Relaxed structures from a DFT study of CCHCH(O)CCC adsorbed on Ru(10-11)

They can include metastable forms and reference structures, such as a clean host or a free molecule. Learned potentials proposed many of the starting structures, and made any amorphous part.

A slab (C6H2ORu56), relaxed in rev-vdW-DF2 with the first 28 atoms held:
65
Lattice="9.7555 0 0 -4.8777 9.4871 0 0 0 22.5" pbc="T T F"
Ru 3.493 0 6
Ru 8.371 1.355 6
Ru 3.493 2.711 6
Ru -1.385 4.066 6
Ru 3.493 5.421 6
Ru -1.385 6.777 6
Ru 3.493 8.132 6
Ru 0.866 0 6.343
Ru 5.743 1.355 6.343
Ru 0.866 2.711 6.343
Ru 5.744 4.066 6.343
Ru 0.866 5.421 6.343
Ru 5.744 6.777 6.343
Ru 0.866 8.132 6.343
Ru 7.241 0 8.058
Ru 2.363 1.355 8.058
Ru 7.241 2.711 8.058
Ru 2.363 4.066 8.058
Ru -2.515 5.421 8.058
Ru 2.363 6.777 8.058
Ru -2.515 8.132 8.058
Ru 4.614 0 8.401
Ru -0.264 1.355 8.401
Ru 4.614 2.711 8.401
Ru -0.264 4.066 8.401
Ru 4.614 5.421 8.401
Ru -0.264 6.777 8.401
Ru 4.614 8.132 8.401
Ru 1.204 0.011 10.135
Ru 1.204 2.717 10.126
Ru 6.127 4.092 10.149
Ru 1.196 5.422 10.121
Ru 6.1 6.782 10.135
Ru 1.213 8.133 10.149
Ru 6.129 1.341 10.151
Ru 3.486 1.356 10.448
Ru 8.331 2.708 10.492
Ru 3.455 4.074 10.465
Ru -1.406 5.45 10.466
Ru 3.455 6.767 10.497
Ru -1.404 8.155 10.503
Ru 3.465 9.469 10.48
Ru 0.158 1.372 12.128
Ru 5.022 2.709 12.086
Ru 0.083 4.068 12.141
Ru 5.013 8.135 12.141
Ru 5.024 0.021 12.216
Ru 5.002 5.449 12.213
Ru 0.09 6.774 12.154
Ru -2.532 6.783 12.434
Ru 2.357 8.079 12.436
Ru 7.368 1.293 12.489
Ru 2.414 2.694 12.54
Ru 7.246 4.018 12.545
Ru 2.287 5.461 12.488
Ru -2.53 9.46 12.471
C 3.747 1.27 13.353
C 3.474 4.238 13.492
C 4.802 4.078 13.812
C 5.859 3.184 13.964
C 4.724 0.931 14.33
O 7.109 1.203 14.428
C 5.896 1.866 14.75
H 4.524 0.12 15.043
H 5.874 2.031 15.846

A slab (C6H2ORu56), relaxed in rev-vdW-DF2 with the first 28 atoms held:
65
Lattice="9.7555 0 0 -4.8777 9.4871 0 0 0 22.5" pbc="T T F"
Ru 3.493 0 6
Ru 8.371 1.355 6
Ru 3.493 2.711 6
Ru -1.385 4.066 6
Ru 3.493 5.421 6
Ru -1.385 6.777 6
Ru 3.493 8.132 6
Ru 0.866 0 6.343
Ru 5.743 1.355 6.343
Ru 0.866 2.711 6.343
Ru 5.744 4.066 6.343
Ru 0.866 5.421 6.343
Ru 5.744 6.777 6.343
Ru 0.866 8.132 6.343
Ru 7.241 0 8.058
Ru 2.363 1.355 8.058
Ru 7.241 2.711 8.058
Ru 2.363 4.066 8.058
Ru -2.515 5.421 8.058
Ru 2.363 6.777 8.058
Ru -2.515 8.132 8.058
Ru 4.614 0 8.401
Ru -0.264 1.355 8.401
Ru 4.614 2.711 8.401
Ru -0.264 4.066 8.401
Ru 4.614 5.421 8.401
Ru -0.264 6.777 8.401
Ru 4.614 8.132 8.401
Ru 6.106 1.363 10.134
Ru 1.22 2.711 10.095
Ru 6.107 4.051 10.138
Ru 1.217 8.139 10.122
Ru 1.201 0.001 10.153
Ru 1.227 5.417 10.153
Ru 6.117 6.79 10.176
Ru 3.46 1.364 10.485
Ru 8.362 2.698 10.459
Ru 3.477 4.071 10.467
Ru -1.429 5.433 10.469
Ru 3.488 6.773 10.485
Ru -1.403 8.145 10.484
Ru 3.464 9.484 10.491
Ru 5.001 0.005 12.129
Ru 0.092 1.361 12.14
Ru 4.984 2.688 12.197
Ru 0.109 4.082 12.154
Ru 5.069 5.43 12.165
Ru 0.143 6.755 12.185
Ru 4.98 8.151 12.157
Ru 2.328 0.04 12.412
Ru 7.218 1.338 12.432
Ru 2.31 8.133 12.412
Ru 2.284 2.672 12.471
Ru 2.4 5.47 12.484
Ru -2.459 6.899 12.536
Ru 7.296 4.007 12.601
C -1.024 5.478 13.346
C 3.476 3.953 13.431
C 4.75 4.07 13.885
C 5.946 4.722 14.004
C -1.586 4.918 14.513
O -2.983 6.884 14.476
C 6.819 5.55 14.918
H -1.055 4.242 15.189
H 6.581 5.478 15.995
